Relaxed surfaces of SrAlInTe4 (I222)

Miller indices refer to the conventional cell with roughly a = 8.4 Å, b = 8.3 Å, c = 7.0 Å. A slab's termination, or an adsorbate's site, needn't be the most stable one. Unless it was free, the lattice is the bulk crystal's, which may come from another functional.

A (010) slab (4 Al, 4 In, 4 Sr and 16 Te atoms), relaxed in r2SCAN:
28
Lattice="6.9451 0 0 0 8.4587 0 0 0 30.9463" pbc="T T F"
Te 5.437 2.643 7.64
Te 1.508 5.816 7.64
In 3.473 4.229 8.883
Al 0 4.229 9.105
Sr 0 0 9.447
Te 1.689 2.776 10.55
Te 5.256 5.682 10.55
Te 5.086 1.476 11.916
Te 1.859 6.982 11.916
Sr 3.473 4.229 13.306
In 0 0 13.428
Al 3.473 0 13.403
Te 1.871 1.488 14.886
Te 5.074 6.971 14.886
Te 5.344 2.742 16.061
Te 1.601 5.717 16.061
Al 0 4.229 17.543
In 3.473 4.229 17.519
Sr 0 0 17.641
Te 1.614 2.753 19.03
Te 5.332 5.706 19.03
Te 5.161 1.453 20.397
Te 1.784 7.006 20.397
Sr 3.473 4.229 21.499
Al 3.473 0 21.841
In 0 0 22.063
Te 1.964 1.586 23.307
Te 4.981 6.872 23.307

A (100) slab (4 Al, 4 In, 4 Sr and 16 Te atoms), relaxed in r2SCAN:
28
Lattice="6.9451 0 0 0 8.3633 0 0 0 31.0235" pbc="T T F"
Te 5.264 1.585 7.615
Te 1.681 6.778 7.615
Al 0 0 8.933
In 3.473 0 9.049
Sr 3.473 4.182 9.384
Te 1.57 1.502 10.492
Te 5.375 6.861 10.492
Te 5.073 2.665 11.972
Te 1.872 5.699 11.972
Sr 0 0 13.331
In 0 4.182 13.417
Al 3.473 4.182 13.439
Te 1.857 2.667 14.873
Te 5.088 5.696 14.873
Te 5.33 1.515 16.151
Te 1.615 6.849 16.151
Al 0 0 17.585
In 3.473 0 17.607
Sr 3.473 4.182 17.693
Te 1.601 1.517 19.052
Te 5.344 6.846 19.052
Te 5.043 2.68 20.531
Te 1.902 5.684 20.531
Sr 0 0 21.639
In 0 4.182 21.975
Al 3.473 4.182 22.09
Te 1.792 2.597 23.409
Te 5.153 5.767 23.409
